Relaxed structures: amorphous Zn44Si23Sn22In11 oxide

A learned potential made each cell by melting and quenching, and DFT then relaxed it at 0 K.

A cell of the glass, with its volume free (In4O59Si9Sn9Zn17), relaxed in r2SCAN+rVV10:
98
Lattice="10.4755 0 0 0 10.4755 0 0 0 10.4755" pbc="T T T"
O 10.318 4.729 0.013
O 3.606 7.492 0.126
Zn 2.063 0.93 0.212
O 5.702 1.67 0.236
O 2.355 5.495 0.438
O 0.537 9.991 0.359
O 0.801 2.407 0.52
Zn 3.799 9.382 0.701
O 8.145 3.264 1.219
O 8.148 0.449 1.276
Zn 7.61 8.818 1.287
O 5.373 4.083 1.404
Si 2.7 6.806 1.531
Sn 1.014 4.34 1.57
Zn 7.156 5.013 1.568
O 6.656 6.977 1.577
O 3.33 0.682 1.66
Si 8.054 1.891 2.036
O 5.623 9.217 1.985
O 2.526 8.425 2.053
In 10.166 0.008 2.161
O 4.049 6.251 2.338
O 2.66 3.545 2.361
In 5.219 0.776 2.504
O 1.466 6.15 2.493
O 9.163 8.778 2.731
Zn 2.54 1.778 3.094
O 6.82 2.002 3.13
O 10.316 3.979 3.076
O 9.237 1.603 3.22
Sn 4.395 4.322 3.165
Sn 5.421 7.475 3.219
O 1.236 0.368 3.664
O 6.09 5.4 3.714
O 8.929 6.409 3.838
Sn 2.444 9.179 3.932
O 4.317 2.433 3.966
Si 9.649 7.83 3.959
O 4.184 10.233 4.116
O 0.761 7.907 4.237
Zn 1.883 6.202 4.448
O 3.695 7.667 4.564
Si 10.413 3.901 4.653
O 7.003 10.465 4.843
Sn 8.069 1.743 4.929
O 3.383 4.955 4.858
O 6.553 7.808 4.895
O 1.017 2.732 5.143
O 8.84 3.643 5.173
In 7.647 5.57 5.182
O 9.005 8.635 5.311
Zn 4.925 0.985 5.412
O 0.46 5.214 5.445
Si 7.415 9.052 5.469
Zn 2.979 3.234 5.643
Sn 1.047 0.846 5.95
O 6.465 2.332 6.008
O 1.865 9.49 5.955
O 9.481 0.879 6.111
O 3.07 1.357 6.185
Zn 3.496 8.488 6.456
Zn 4.338 5.485 6.574
O 6.311 4.897 6.652
O 4.276 3.55 7.128
O 8.711 6.323 7.122
O 7.371 9.086 7.114
O 4.838 9.583 7.234
Si 5.867 3.236 7.269
Zn 10.246 5.114 7.289
O 3.228 6.842 7.299
Zn 9.315 8.124 7.301
O 1.045 1.439 7.984
In 3.471 0.911 8.147
Zn 9.492 0.975 8.129
O 5.52 1.542 8.134
Si 6.052 8.969 8.124
O 9.658 3.43 8.208
O 1.561 4.863 8.164
Zn 7.089 5.817 8.284
O 10.051 9.5 8.352
O 5.997 7.455 8.63
O 6.431 3.649 8.782
Sn 0.973 3.216 9.132
Sn 2.627 6.348 9.107
O 8.011 1.489 9.175
Si 6.488 1.052 9.411
O 4.485 5.338 9.352
O 6.342 9.889 9.443
O 3.052 2.611 9.525
O 0.906 7.518 9.478
O 3.007 10.092 9.568
Zn 8.383 3.549 9.725
Si 10.473 8.845 9.801
Sn 4.766 3.502 10.089
O 7.689 5.478 10.092
Zn 9.39 6.35 10.375
Zn 5.504 6.705 10.439
O 9.082 8.217 10.458

A cell of the glass, with its volume free (In4O60Si9Sn9Zn18), relaxed in r2SCAN+rVV10:
100
Lattice="10.7488 0 0 0 10.7488 0 0 0 10.7488" pbc="T T T"
O 3.57 8.83 0.071
Sn 4.747 7.208 0.198
O 5.995 5.515 0.314
O 4.219 0.633 0.605
O 7.498 3.154 0.648
O 1.157 7.105 0.578
O 10.415 1.33 0.671
O 0.925 4.582 0.76
Si 1.119 0.642 0.851
Zn 8.74 0.447 1.114
O 8.919 9.163 1.074
O 9.042 5.49 1.365
O 1.137 9.833 1.41
O 2.01 1.689 1.683
Sn 3.898 2.302 1.662
Zn 7.23 8.434 1.746
Zn 4.187 9.651 1.804
O 6.303 10.093 1.765
O 4.691 7.651 2.104
Si 7.181 2.82 2.179
Zn 10.361 9.068 2.35
In 0.421 5.821 2.435
O 5.707 2.193 2.523
O 8.155 1.588 2.705
O 3.436 3.837 2.778
Si 8.211 5.495 2.763
O 7.302 6.825 2.802
O 7.249 4.215 3.033
O 4.161 0.003 3.432
Zn 6.178 0.38 3.376
Zn 5.435 6.615 3.442
O 0.169 7.614 3.426
O 10.23 10.713 3.403
O 2.379 6.026 3.673
O 0.865 4.026 3.814
Si 2.49 4.42 3.934
O 9.354 5.374 3.952
O 4.809 8.469 4.64
Sn 8.989 0.815 4.677
O 2.272 9.359 4.663
Si 3.833 9.805 4.696
Zn 0.9 10.684 4.834
Zn 1.86 7.404 4.95
O 7.154 0.068 5.031
Zn 9.84 7.98 4.963
Sn 10.091 3.848 5.196
O 8.437 2.681 5.26
O 5.702 6.118 5.309
O 8.028 7.883 5.259
O 0.108 1.721 5.41
O 3.09 4.019 5.369
Zn 7.66 6.165 5.755
Si 4.949 7.443 5.942
O 9.926 9.883 5.883
O 4.212 10.511 6.086
O 3.409 7.142 6.303
Zn 7.468 9.325 6.333
O 5.317 2.844 6.445
O 0.415 7.445 6.385
O 8.725 4.892 6.631
Si 3.782 3.386 6.675
Zn 5.521 0.887 6.897
O 0.417 3.886 6.862
In 7.335 3.327 7.049
O 5.872 8.213 7.034
O 2.917 2.103 7.186
O 1.471 10.729 7.164
Sn 0.768 1.918 7.432
Sn 0.282 9.132 7.472
O 7.287 1.313 7.614
Zn 3.321 9.88 7.694
O 3.743 4.506 7.857
Zn 2.821 6.523 8.006
Zn 10.332 5.133 8.147
O 9.814 1.093 8.245
O 8.194 9.626 8.156
O 2.21 8.491 8.419
Si 8.359 0.477 8.543
Zn 6.601 7.436 8.631
O 4.679 0.244 8.66
O 6.642 4.229 8.798
O 1.27 5.794 9.002
O 4.756 6.651 8.954
O 1.359 2.627 9.218
O 8.238 6.655 9.322
In 3.184 1.566 9.405
O 10.561 8.897 9.388
O 9.456 4.051 9.476
Sn 4.823 4.659 9.549
Zn 8.792 8.399 10.013
O 1.739 0.186 10.109
O 7.805 0.553 10.092
Sn 7.906 4.892 10.37
O 6.36 8.437 10.4
Sn 1.62 8.865 10.371
In 5.87 10.516 10.392
Zn 10.714 3.045 10.522
O 4.177 3.054 10.513
Si 1.644 5.709 10.582
O 3.276 5.661 10.745

A cell of the glass, with its volume free (In4O59Si9Sn9Zn17), relaxed in r2SCAN+rVV10:
98
Lattice="10.7282 0 0 0 10.7282 0 0 0 10.7282" pbc="T T T"
Zn 7.717 1.051 0.003
O 7.934 5.274 0.229
In 9.498 6.647 0.209
Si 2.291 0.831 0.349
O 5.727 0.508 0.457
O 1.6 10.062 0.493
Zn 8.862 3.603 0.556
Zn 3.724 4.554 0.645
O 4.198 8.691 0.738
Zn 6.09 9.408 0.725
O 9.073 0.124 0.85
O 7.022 2.753 0.8
Zn 6.547 6.609 0.845
O 1.965 4.666 1.213
O 3.03 1.513 1.618
Sn 5.176 2.103 1.641
O 8.139 7.611 1.61
O 2.305 7.274 1.667
O 10.027 2.786 1.753
Zn 1.283 2.922 1.833
O 10.607 6.067 1.875
Si 1.453 5.94 2.098
Si 3.721 7.916 2.094
O 4.566 3.922 2.365
O 4.863 6.808 2.479
Zn 9.698 0.785 2.571
O 6.492 9.221 2.636
Si 7.966 8.582 2.874
O 3.575 9.073 3.261
O 9.052 9.676 3.333
Zn 9.807 3.665 3.447
O 5.365 1.407 3.492
O 7.167 5.263 3.496
O 0.734 0.416 3.74
Sn 5.167 5.192 3.712
O 1.908 5.755 3.677
Zn 5.298 10.267 3.716
O 0.978 3.259 3.764
O 8.963 1.951 4.073
O 0.649 8.192 4.211
O 8.085 7.615 4.3
Sn 1.989 9.7 4.429
O 9.638 5.363 4.499
Si 8.108 5.986 4.569
O 2.998 0.768 5.035
Sn 1.313 1.922 5.126
Sn 0.654 6.374 5.054
Zn 4.531 2.125 5.182
O 5.353 3.855 5.264
O 4.972 6.383 5.319
In 9.643 9.042 5.259
Si 8.926 1.604 5.626
O 5.712 9.846 5.553
Zn 4.761 8.178 5.777
O 2.596 3.28 5.983
O 3.013 8.925 5.993
O 8.599 10.726 5.96
O 7.62 5.738 6.129
O 0.5 10.086 6.151
O 10.33 2.155 6.333
O 7.599 2.157 6.397
O 10.16 7.306 6.489
O 1.641 5.765 6.69
Sn 5.693 5.13 6.803
Zn 3.57 10.589 6.827
Sn 6.784 0.152 6.938
O 4.948 1.184 7.141
Si 2.394 4.352 7.164
O 1.799 1.083 7.543
Zn 8.838 5.956 7.54
O 3.873 4.792 7.729
O 7.16 9.079 7.743
Si 0.843 10.482 7.669
O 5.543 6.955 7.9
Zn 7.906 2.813 8.196
O 6.673 4.273 8.295
O 1.63 9.233 8.33
O 1.513 3.829 8.407
In 0.703 7.188 8.398
Si 6.04 8.346 8.642
O 10.407 0.286 8.686
O 4.659 9.271 8.678
O 7.058 1.055 8.816
Sn 0.386 2.269 8.789
O 9.977 5.778 8.931
Zn 4.095 6.175 9.12
In 5.006 1.378 9.267
O 9.357 2.909 9.395
O 2.526 7.132 9.482
O 3.263 0.402 9.818
Sn 2.948 9.05 9.898
O 10.431 8.183 9.986
O 6.61 8.098 10.137
Zn 6.345 4.192 10.239
O 4.57 2.968 10.504
Zn 10.33 9.956 10.549
O 1.207 1.942 10.599
O 5.086 5.672 10.654

A cell of the glass, with its volume free (In6O61Si9Sn8Zn18), relaxed in r2SCAN+rVV10:
102
Lattice="10.7646 0 0 0 10.7646 0 0 0 10.7646" pbc="T T T"
O 9.448 6.116 0.096
O 1.028 3.393 0.158
O 6.737 6.949 0.374
O 3.265 1.805 0.5
O 8.66 9.478 0.451
O 3.332 7.001 0.619
O 9.234 2.852 0.716
Si 7.537 10.616 0.726
Zn 2.567 10.723 0.69
In 4.925 8.277 0.803
O 6.517 3.051 0.856
O 0.614 0.317 0.989
O 0.347 7.909 1.074
O 6.213 9.8 1.222
Sn 4.601 3.101 1.3
Sn 0.39 2.186 1.581
Zn 10.268 9.647 1.626
Si 6.975 6.434 1.918
O 3.629 9.735 1.984
O 7.838 0.761 2.068
Sn 7.955 2.818 2.312
O 7.496 4.947 2.398
O 5.42 6.759 2.403
In 3.227 6.047 2.565
Zn 10.059 7.031 2.552
O 7.999 7.384 2.753
O 5.07 1.888 2.86
O 3.757 4.047 2.891
O 1.19 5.829 2.921
In 5.413 10.641 2.929
O 1.775 1.988 3.141
O 9.962 2.56 3.162
O 10.018 8.879 3.393
Zn 2.806 9.468 3.729
O 3.431 7.594 3.938
O 9.753 5.664 4.084
O 6.345 9.217 4.107
Sn 3.579 2.257 4.216
O 7.53 2.961 4.28
Zn 5.379 7.504 4.309
Si 0.587 5.554 4.399
Sn 8.32 8.846 4.389
O 4.07 0.213 4.583
In 7.813 5.141 4.589
O 5.782 5.545 4.749
Sn 0.409 2.172 4.772
O 0.084 0.255 4.871
O 0.928 4.104 5.027
O 1.894 9.197 5.389
Zn 7.521 1.48 5.5
O 0.962 6.65 5.539
O 8.206 10.489 5.544
O 2.266 2.1 5.737
O 4.822 3.169 5.677
O 3.283 5.352 5.728
O 8.078 7.214 5.656
Si 4.785 4.81 5.796
In 2.914 7.43 6.045
Si 0.56 9.918 5.954
Zn 5.092 10.09 6.071
O 5.018 8.076 6.22
O 9.777 2.558 6.362
O 10.13 8.877 6.384
Zn 10.008 6.95 6.54
O 7.884 4.356 6.733
Zn 1.66 4.243 6.877
O 6.228 0.759 6.983
Zn 6.662 7.564 7.085
O 10.373 5.148 7.241
Zn 2.587 0.989 7.314
Si 9.399 3.88 7.279
O 5.411 5.229 7.254
Zn 8.722 10.054 7.366
O 0.944 10.664 7.359
O 3.657 10.068 7.478
Zn 5.307 2.367 7.56
Si 6.812 4.832 7.965
Zn 10.47 1.572 8.23
O 1.242 2.618 8.193
O 3.017 7.617 8.341
O 7.371 8.941 8.292
O 2.834 4.632 8.356
O 7.412 6.215 8.498
O 3.835 1.822 8.576
Zn 6.179 10.471 8.748
O 9.231 3.362 8.819
O 6.48 3.477 8.76
Si 3.406 9.194 8.799
O 9.505 0.155 8.875
Zn 0.31 9.807 9.146
O 10.269 7.997 9.273
Sn 2.614 2.973 9.638
O 4.808 9.174 9.638
Sn 3.004 6.047 9.689
O 2.2 9.744 9.763
In 8.159 7.759 9.857
Zn 7.702 2.54 10.003
O 1.075 5.953 10.031
O 7.077 0.696 10.175
Zn 10.123 4.325 10.342
Si 0.007 7.045 10.521
O 3.821 4.376 10.692

A cell of the glass, with its volume free (In4O62Si10Sn9Zn18), relaxed in r2SCAN+rVV10:
103
Lattice="10.9068 0 0 0 10.9068 0 0 0 10.9068" pbc="T T T"
O 4.231 9.33 0.035
O 7.87 5.019 0.107
Sn 3.043 7.692 0.415
O 9.957 9.592 0.445
O 2.698 3.024 0.467
O 1.701 6.191 0.455
Zn 0.837 10.026 0.524
O 4.731 1.218 0.683
O 7.317 2.01 0.925
Si 1.341 2.136 0.883
O 1.96 0.641 1.041
O 9.408 7.123 1.324
Zn 6.578 8.625 1.528
Zn 0.272 6.345 1.648
Sn 3.795 10.568 1.585
O 2.152 9.124 1.693
O 6.309 6.673 1.785
Sn 8.147 5.725 1.96
O 10.034 4.722 2.138
O 3.894 7.418 2.238
O 5.683 10.203 2.194
O 0.636 2.576 2.28
Zn 9.552 8.713 2.384
Si 7.425 2.538 2.453
O 7.214 4.099 2.618
O 4.421 4.821 2.567
Si 4.988 6.356 2.727
O 9.072 2.263 2.876
Si 10.329 3.397 2.983
O 10.814 10.049 3.033
O 7.734 8.691 3.159
O 3.193 2.509 3.347
O 0.695 7.478 3.355
Zn 9.717 0.537 3.526
O 6.443 1.902 3.572
Si 3.386 4.086 3.601
O 3.434 10.5 3.56
O 2.025 4.964 3.66
Sn 1.712 9.263 3.702
O 8.182 6.163 3.967
In 5.911 10.743 4.152
O 5.387 6.645 4.296
O 8.027 10.845 4.418
O 10.446 3.768 4.557
Sn 7.081 7.651 4.705
Sn 1.252 6.325 4.895
In 2.981 1.226 4.97
Zn 5.696 2.875 5.06
O 4.175 4.13 5.08
Zn 9.115 5.187 5.234
O 2.608 7.883 5.159
O 1.563 10.638 5.198
O 5.649 9.027 5.513
O 4.982 1.022 5.655
O 9.877 1.089 5.698
O 10.335 6.622 5.706
Si 8.668 10.889 5.883
Zn 9.99 2.905 6.267
O 9.594 9.593 6.27
O 8.259 3.935 6.429
O 1.559 5.169 6.462
Sn 4.14 8.019 6.505
Zn 0.306 10.684 6.538
O 7.789 7.707 6.599
O 2.569 2.39 6.69
Sn 3.302 4.287 6.926
O 7.525 0.239 6.964
O 5.803 3.256 7.093
O 4.154 6.098 7.192
Sn 9.74 7.761 7.263
Zn 5.8 1.291 7.466
O 0.727 8.335 7.521
Si 7.206 3.938 7.687
O 3.085 9.408 7.704
O 10.686 2.984 8.026
In 6.971 9.37 7.963
Zn 0.507 4.908 8.118
O 5.322 8.215 8.184
O 6.94 5.419 8.313
Si 1.601 9.32 8.434
O 0.937 10.841 8.35
O 10.01 6.144 8.459
In 1.582 2.012 8.579
O 2.316 4.148 8.757
Zn 5.33 6.34 8.842
O 7.788 3.015 8.906
O 8.81 8.751 8.921
O 5.877 0.102 8.958
Zn 4.181 10.159 9.2
O 3.35 1.289 9.408
Zn 9.495 2.097 9.403
Zn 8.578 5.771 9.534
O 8.731 0.401 9.699
O 1.748 8.887 9.981
O 4.923 3.44 10.107
Si 8.825 9.8 10.244
O 4.152 6.367 10.302
O 0.361 2.178 10.504
Zn 2.927 4.887 10.487
Si 3.983 2.237 10.58
Zn 6.766 3.527 10.613
Zn 6.594 0.468 10.842
O 7.341 9.515 10.897

A cell of the glass, with its volume free (In4O59Si9Sn9Zn17), relaxed in r2SCAN+rVV10:
98
Lattice="10.765 0 0 0 10.765 0 0 0 10.765" pbc="T T T"
O 4.063 0.661 0.062
O 7.877 5.319 0.24
O 6.763 8.671 0.162
Zn 2.29 1.278 0.301
O 3.675 8.189 0.292
O 0.984 2.627 0.372
O 2.213 5.607 0.436
O 10.447 5.004 0.535
O 9.521 7.552 0.521
Zn 7.245 1.697 0.609
O 5.858 3.084 0.633
O 5.356 5.962 0.641
Zn 3.93 4.645 0.72
Sn 0.183 8.979 0.992
Zn 9.938 3.06 1.084
O 1.484 10.483 1.463
Sn 6.59 4.675 1.722
Zn 7.799 9.047 1.72
O 7.185 0.227 1.872
Zn 4.699 2.193 1.94
O 1.356 7.69 1.984
Zn 0.815 5.762 2.105
O 2.806 1.732 2.3
In 3.371 8.175 2.337
O 7.909 3.131 2.351
O 9.63 9.403 2.397
O 4.709 4.217 2.551
Si 2.311 0.21 2.829
O 10.271 2.63 2.957
O 1.814 4.526 3.163
O 3.541 10.004 3.156
O 7.293 5.831 3.285
O 10.158 6.369 3.373
O 6.731 8.823 3.442
Si 8.76 2.574 3.63
O 4.41 6.951 3.567
O 5.261 1.407 3.726
Zn 10.541 8.218 3.688
Sn 6.778 0.057 3.791
Sn 1.403 2.699 3.771
O 1.391 0.708 4.065
In 3.671 5.046 4.178
O 8.371 1.175 4.342
Sn 6.203 7.145 4.469
O 3.333 2.978 4.742
Sn 8.974 5.617 4.7
O 1.218 8.78 4.67
O 8.633 3.657 4.841
Si 4.527 1.937 5.103
O 5.578 5.289 5.481
O 7.999 7.13 5.541
O 0.654 2.822 5.659
O 6.469 10.573 5.793
O 3.734 0.779 5.925
O 5.713 2.689 5.93
O 2.698 5.753 5.855
O 5.483 7.944 6.213
Si 1.399 9.011 6.226
O 10.232 5.188 6.257
Zn 1.836 1.417 6.48
Zn 1.524 4.43 6.455
Si 5.956 4.162 6.607
Zn 9.592 3.327 6.656
In 4.64 9.831 6.661
O 2.894 8.685 6.755
Zn 7.815 0.518 6.851
Zn 3.849 6.854 6.859
O 0.988 10.503 6.866
O 0.267 8.139 7.091
Zn 7.322 7.915 7.192
O 7.429 4.286 7.257
O 2.455 3.001 7.585
O 8.942 1.737 7.676
Zn 10.546 6.399 7.677
O 4.852 4.25 7.838
O 8.34 9.523 7.884
In 10.432 9.703 8.337
Si 3.822 3.136 8.435
O 4.544 1.691 8.467
O 10.658 3.199 8.683
O 1.366 5.766 8.69
O 6.661 6.949 8.685
O 5.033 9.851 8.729
O 3.922 6.946 8.801
Zn 7.514 5.23 8.899
O 9.329 6.05 9.093
Si 9.686 1.939 9.152
Si 5.016 0.546 9.532
Zn 7.298 9.741 9.478
O 10.329 0.503 9.616
O 6.619 0.746 9.77
O 3.273 3.597 9.911
Sn 1.234 4.166 9.924
Sn 2.302 7.178 9.898
O 0.91 8.672 9.887
Sn 5.398 7.485 10.12
O 8.8 2.462 10.409
Si 9.302 6.064 10.712
